Relaxed structures: Pnma Ca2Ge(100) on F-43m BP(110)

2 cells of Ca2Ge(100) on 6 of BP(110), with [001] along [001]; the film is strained by +0.6% and −0.4% in the plane and +0.0% along its normal. The learned potential PET-MAD placed the film on the substrate, for up to three pairs of terminations. DFT then relaxed up to 6 Å on each side of the interface, with the rest of the substrate held and the rest of the film rigid, and the same atoms of each slab alone.

The interface (84 B, 48 Ca, 24 Ge and 84 P atoms), relaxed in r2SCAN+rVV10:
240
Lattice="0 9.0539 0 -9.6031 0 0 0 0 60.48" pbc="T T F"
P -6.402 1.087 7.659
P -3.201 1.087 7.659
P 0.001 1.087 7.659
P -6.402 5.614 7.659
P -3.201 5.614 7.659
P 0.001 5.614 7.659
B -8.002 2.029 8.129
B -4.801 2.029 8.129
B -1.599 2.029 8.129
B -8.002 6.556 8.129
B -4.801 6.556 8.129
B -1.599 6.556 8.129
B -6.402 0.004 9.377
B -3.201 0.004 9.377
B 0 0.004 9.377
P -8.002 3.427 9.4
P -4.801 3.427 9.4
P -1.6 3.427 9.4
B -6.402 4.531 9.377
B -3.201 4.531 9.377
B 0 4.531 9.377
P -8.002 7.954 9.4
P -4.801 7.954 9.4
P -1.6 7.954 9.4
P -6.401 1.128 10.997
P -3.2 1.128 10.997
P 0.001 1.128 10.997
B -8.002 2.262 11.01
B -4.801 2.262 11.01
B -1.599 2.262 11.01
P -6.401 5.655 10.997
P -3.2 5.655 10.997
P 0.001 5.655 10.997
B -8.002 6.789 11.01
B -4.801 6.789 11.01
B -1.599 6.789 11.01
B -6.402 0 12.604
B -3.201 0 12.604
B 0 0 12.604
P -8.003 3.395 12.604
P -4.802 3.395 12.604
P -1.601 3.395 12.604
B -6.402 4.527 12.604
B -3.201 4.527 12.604
B 0 4.527 12.604
P -8.003 7.922 12.604
P -4.802 7.922 12.604
P -1.601 7.922 12.604
P -6.402 1.132 14.204
P -3.201 1.132 14.204
P 0 1.132 14.204
B -8.003 2.264 14.204
B -4.802 2.264 14.204
B -1.601 2.264 14.204
P -6.402 5.659 14.204
P -3.201 5.659 14.204
P 0 5.659 14.204
B -8.003 6.79 14.204
B -4.802 6.79 14.204
B -1.601 6.79 14.204
B -6.402 0 15.805
B -3.201 0 15.805
B 0 0 15.805
P -8.003 3.395 15.805
P -4.802 3.395 15.805
P -1.601 3.395 15.805
B -6.402 4.527 15.805
B -3.201 4.527 15.805
B 0 4.527 15.805
P -8.003 7.922 15.805
P -4.802 7.922 15.805
P -1.601 7.922 15.805
P -6.402 1.132 17.405
P -3.201 1.132 17.405
P 0 1.132 17.405
B -8.003 2.264 17.405
B -4.802 2.264 17.405
B -1.601 2.264 17.405
P -6.402 5.659 17.405
P -3.201 5.659 17.405
P 0 5.659 17.405
B -8.003 6.79 17.405
B -4.802 6.79 17.405
B -1.601 6.79 17.405
B -6.402 0 19.006
B -3.201 0 19.006
B 0 0 19.006
P -8.003 3.395 19.006
P -4.802 3.395 19.006
P -1.601 3.395 19.006
B -6.402 4.527 19.006
B -3.201 4.527 19.006
B 0 4.527 19.006
P -8.003 7.922 19.006
P -4.802 7.922 19.006
P -1.601 7.922 19.006
P -6.402 1.132 20.606
P -3.201 1.132 20.606
P 0 1.132 20.606
B -8.003 2.264 20.606
B -4.802 2.264 20.606
B -1.601 2.264 20.606
P -6.402 5.659 20.606
P -3.201 5.659 20.606
P 0 5.659 20.606
B -8.003 6.79 20.606
B -4.802 6.79 20.606
B -1.601 6.79 20.606
B -6.402 0 22.207
B -3.201 0 22.207
B 0 0 22.207
P -8.003 3.395 22.207
P -4.802 3.395 22.207
P -1.601 3.395 22.207
B -6.402 4.527 22.207
B -3.201 4.527 22.207
B 0 4.527 22.207
P -8.003 7.922 22.207
P -4.802 7.922 22.207
P -1.601 7.922 22.207
P -6.402 1.131 23.816
P -3.201 1.134 23.81
P 0 1.13 23.816
B -8.003 2.261 23.804
B -4.802 2.264 23.812
B -1.6 2.264 23.812
P -6.402 5.66 23.812
P -3.201 5.66 23.813
P 0 5.66 23.812
B -8.003 6.794 23.813
B -4.801 6.794 23.811
B -1.601 6.793 23.811
B -3.201 0.004 25.409
P -8.003 3.379 25.413
P -4.803 3.385 25.428
P -1.6 3.385 25.428
B -9.602 4.512 25.404
B -6.404 4.512 25.404
B -3.201 4.515 25.408
P -8.003 7.922 25.429
P -4.799 7.923 25.424
P -1.604 7.922 25.423
B -6.399 9.049 25.422
B -0.003 9.049 25.422
P -3.201 1.129 27.048
B -8.003 2.232 26.995
B -4.806 2.255 27.03
B -1.597 2.255 27.03
P -6.394 5.675 27.02
P -3.201 5.674 27.02
P -0.008 5.675 27.02
B -8.003 6.775 27.014
B -4.796 6.783 27.007
B -1.607 6.783 27.007
P -6.395 1.124 27.058
P -0.007 1.124 27.059
B -6.395 4.297 28.325
B -0.008 4.296 28.323
B -3.201 4.334 28.373
B -3.201 8.84 28.398
B -6.388 8.881 28.476
B -0.015 8.883 28.48
P -8.003 3.349 28.678
P -8.003 7.882 28.699
P -4.801 7.853 28.717
P -1.601 7.852 28.716
P -4.801 3.356 28.76
P -1.602 3.356 28.759
Ca -3.199 1.664 30.61
Ca -7.991 1.44 30.763
Ca -3.198 7.096 31.02
Ca -7.99 7.022 31.361
Ge -5.623 9.01 32.194
Ge -0.763 9.011 32.185
Ge -7.993 4.363 32.478
Ge -3.195 4.5 32.476
Ca -0.81 2.902 32.949
Ca -5.576 2.9 32.958
Ca -5.527 6.363 33.891
Ca -0.858 6.363 33.886
Ca -3.191 0.482 34.201
Ca -7.996 0.541 34.269
Ca -7.995 4.141 35.395
Ca -3.192 4.11 35.389
Ge -5.593 2.475 36.08
Ge -0.793 2.473 36.075
Ge -7.994 7.022 36.068
Ge -3.193 7.022 36.068
Ca -5.594 8.653 36.775
Ca -0.792 8.653 36.775
Ca -5.594 5.051 37.807
Ca -0.792 5.051 37.807
Ca -7.994 1.827 38.091
Ca -3.193 1.827 38.091
Ca -7.994 7.279 39.123
Ca -3.193 7.279 39.123
Ge -5.594 8.91 39.83
Ge -0.792 8.91 39.83
Ge -7.994 4.383 39.875
Ge -3.193 4.383 39.875
Ca -5.594 2.752 40.583
Ca -0.792 2.752 40.583
Ca -5.594 6.354 41.615
Ca -0.792 6.354 41.615
Ca -7.994 0.524 41.898
Ca -3.193 0.524 41.898
Ca -7.994 4.126 42.93
Ca -3.193 4.126 42.93
Ge -5.594 2.495 43.637
Ge -0.792 2.495 43.637
Ge -7.994 7.022 43.683
Ge -3.193 7.022 43.683
Ca -5.594 8.653 44.39
Ca -0.792 8.653 44.39
Ca -5.594 5.051 45.422
Ca -0.792 5.051 45.422
Ca -7.994 1.827 45.706
Ca -3.193 1.827 45.706
Ca -7.994 7.279 46.738
Ca -3.193 7.279 46.738
Ge -5.594 8.91 47.445
Ge -0.792 8.91 47.445
Ge -7.994 4.383 47.49
Ge -3.193 4.383 47.49
Ca -5.594 2.749 48.149
Ca -0.793 2.749 48.149
Ca -5.592 6.334 49.233
Ca -0.79 6.334 49.233
Ca -7.992 0.519 49.599
Ca -3.19 0.519 49.599
Ca -7.993 3.953 50.483
Ca -3.192 3.953 50.483
Ge -5.594 2.453 51.121
Ge -0.792 2.453 51.121
Ge -7.997 6.884 51.578
Ge -3.195 6.884 51.578
Ca -5.599 8.806 52.204
Ca -0.797 8.806 52.204
Ca -5.595 5.13 52.677
Ca -0.794 5.13 52.677

The strained slab of Pnma Ca2Ge(100) alone (48 Ca and 24 Ge atoms), relaxed in r2SCAN+rVV10:
72
Lattice="0 9.0539 0 -9.6031 0 0 0 0 35.84" pbc="T T F"
Ca -7.997 1.722 6.994
Ca -3.192 1.723 6.994
Ca -7.995 7.109 7.442
Ca -3.195 7.109 7.437
Ge -5.594 9.039 8.121
Ge -0.794 9.039 8.12
Ge -7.996 4.413 8.551
Ge -3.193 4.414 8.553
Ca -5.594 2.92 9.172
Ca -0.793 2.917 9.177
Ca -5.592 6.38 10.047
Ca -0.794 6.38 10.045
Ca -7.992 0.542 10.449
Ca -3.195 0.539 10.445
Ca -7.995 4.144 11.516
Ca -3.193 4.142 11.517
Ge -5.595 2.475 12.213
Ge -0.792 2.476 12.215
Ge -7.994 7.031 12.221
Ge -3.193 7.031 12.221
Ca -5.594 8.662 12.928
Ca -0.792 8.662 12.928
Ca -5.594 5.061 13.96
Ca -0.792 5.061 13.96
Ca -7.994 1.837 14.243
Ca -3.193 1.837 14.243
Ca -7.994 7.289 15.275
Ca -3.193 7.289 15.275
Ge -7.994 4.393 16.028
Ge -3.193 4.393 16.028
Ge -5.594 8.92 15.983
Ge -0.792 8.92 15.983
Ca -5.594 2.762 16.735
Ca -0.792 2.762 16.735
Ca -5.594 6.364 17.767
Ca -0.792 6.364 17.767
Ca -7.995 0.534 18.051
Ca -3.193 0.534 18.051
Ca -7.994 4.135 19.083
Ca -3.193 4.135 19.083
Ge -5.594 2.505 19.79
Ge -0.792 2.505 19.79
Ge -7.994 7.031 19.836
Ge -3.193 7.031 19.836
Ca -5.594 8.662 20.543
Ca -0.792 8.662 20.543
Ca -5.594 5.061 21.575
Ca -0.792 5.061 21.575
Ca -7.994 1.837 21.859
Ca -3.193 1.837 21.859
Ca -7.994 7.289 22.891
Ca -3.193 7.289 22.891
Ge -7.994 4.393 23.643
Ge -3.193 4.393 23.643
Ge -5.594 8.92 23.598
Ge -0.792 8.92 23.598
Ca -5.594 2.759 24.302
Ca -0.793 2.759 24.302
Ca -5.592 6.344 25.386
Ca -0.79 6.344 25.386
Ca -7.992 0.529 25.752
Ca -3.19 0.529 25.752
Ca -7.994 3.962 26.636
Ca -3.192 3.962 26.636
Ge -5.594 2.462 27.273
Ge -0.792 2.462 27.273
Ge -7.997 6.894 27.731
Ge -3.196 6.894 27.731
Ca -5.599 8.816 28.357
Ca -0.797 8.816 28.357
Ca -5.595 5.139 28.83
Ca -0.794 5.139 28.83
